Relaxed structures from a DFT study of these cases:
- bulk tetragonal (P4mm) PbZr0.5Ti0.5O3; ordered alloy, stress-free
- bulk cubic perovskite SrNbO3; stress-free
- a shorted capacitor of tetragonal (P4mm) PbZr0.5Ti0.5O3 (001) between NbO2-ended SrNbO3(001) electrodes; 17 cation planes thick, ending in PbO, ordered alloy, cubic perovskite SrNbO3 strained to fit the film, abrupt single-domain model

They can include metastable forms, forms that only their symmetry keeps from distorting, and reference structures, such as a clean host or a free molecule. Many lattices were held, and may come from another functional. Learned potentials proposed many of the starting structures, and made any amorphous part.

A periodic stack of film and electrode (8 Nb, 72 O, 18 Pb, 6 Sr, 8 Ti and 8 Zr atoms), relaxed in r2SCAN+rVV10 with its third lattice vector free:
120
Lattice="5.6398 0 0 0 5.6398 0 0 0 50.0722" pbc="T T T"
O 1.368 1.452 1.5
O 4.271 1.452 1.5
O 1.368 4.188 1.5
O 4.271 4.188 1.5
Zr 2.82 0 1.841
Ti 0 2.82 1.863
O 0 2.82 3.622
O 2.82 0 3.813
Pb 0 0 4.198
Pb 2.82 2.82 4.198
O 1.362 1.458 5.752
O 4.278 1.458 5.752
O 1.362 4.181 5.752
O 4.278 4.181 5.752
Zr 2.82 0 6.08
Ti 0 2.82 6.135
O 0 2.82 7.889
O 2.82 0 8.064
Pb 0 0 8.453
Pb 2.82 2.82 8.453
O 1.362 1.458 10.008
O 4.278 1.458 10.008
O 1.362 4.181 10.008
O 4.278 4.181 10.008
Zr 2.82 0 10.328
Ti 0 2.82 10.391
O 0 2.82 12.147
O 2.82 0 12.315
Pb 0 0 12.7
Pb 2.82 2.82 12.7
O 1.362 1.458 14.258
O 4.278 1.458 14.258
O 1.362 4.181 14.258
O 4.278 4.181 14.258
Zr 2.82 0 14.57
Ti 0 2.82 14.638
O 0 2.82 16.396
O 2.82 0 16.561
Pb 0 0 16.941
Pb 2.82 2.82 16.941
O 1.362 1.458 18.505
O 4.278 1.458 18.505
O 1.362 4.181 18.505
O 4.278 4.181 18.505
Zr 2.82 0 18.803
Ti 0 2.82 18.882
O 0 2.82 20.646
O 2.82 0 20.801
Pb 0 0 21.172
Pb 2.82 2.82 21.172
O 1.362 1.458 22.748
O 4.278 1.458 22.748
O 1.362 4.181 22.748
O 4.278 4.181 22.748
Zr 2.82 0 23.018
Ti 0 2.82 23.119
O 0 2.82 24.898
O 2.82 0 25.026
Pb 0 0 25.379
Pb 2.82 2.82 25.379
O 1.362 1.458 26.989
O 4.278 1.458 26.989
O 1.362 4.181 26.989
O 4.278 4.181 26.989
Zr 2.82 0 27.203
Ti 0 2.82 27.326
O 2.82 0 29.225
O 0 2.82 29.156
Pb 0 0 29.491
Pb 2.82 2.82 29.491
O 1.369 1.451 31.244
O 4.271 1.451 31.244
O 1.369 4.188 31.244
O 4.271 4.188 31.244
Zr 2.82 0 31.366
Ti 0 2.82 31.395
O 0 2.82 33.318
Pb 0 0 33.389
O 2.82 0 33.427
Pb 2.82 2.82 33.389
Nb 0 2.82 35.436
Nb 2.82 0 35.49
O 1.411 1.409 35.497
O 4.229 1.409 35.497
O 1.411 4.231 35.497
O 4.229 4.231 35.497
Sr 0 0 37.465
O 2.82 0 37.507
O 0 2.82 37.474
Sr 2.82 2.82 37.465
Nb 2.82 0 39.519
O 1.41 1.41 39.509
O 4.23 1.41 39.509
Nb 0 2.82 39.504
O 1.41 4.229 39.509
O 4.23 4.229 39.509
O 2.82 0 41.533
O 0 2.82 41.523
Sr 0 0 41.571
Sr 2.82 2.82 41.571
O 1.41 1.41 43.53
O 4.23 1.41 43.53
O 1.41 4.23 43.53
O 4.23 4.23 43.53
Nb 2.82 0 43.565
Nb 0 2.82 43.563
O 2.82 0 45.568
O 0 2.82 45.558
Sr 0 0 45.692
Sr 2.82 2.82 45.692
O 1.411 1.409 47.456
O 4.228 1.409 47.456
O 1.411 4.231 47.456
O 4.228 4.231 47.456
Nb 2.82 0 47.654
Nb 0 2.82 47.671
O 0 2.82 49.541
O 2.82 0 49.57
Pb 0 0 50.022
Pb 2.82 2.82 50.022
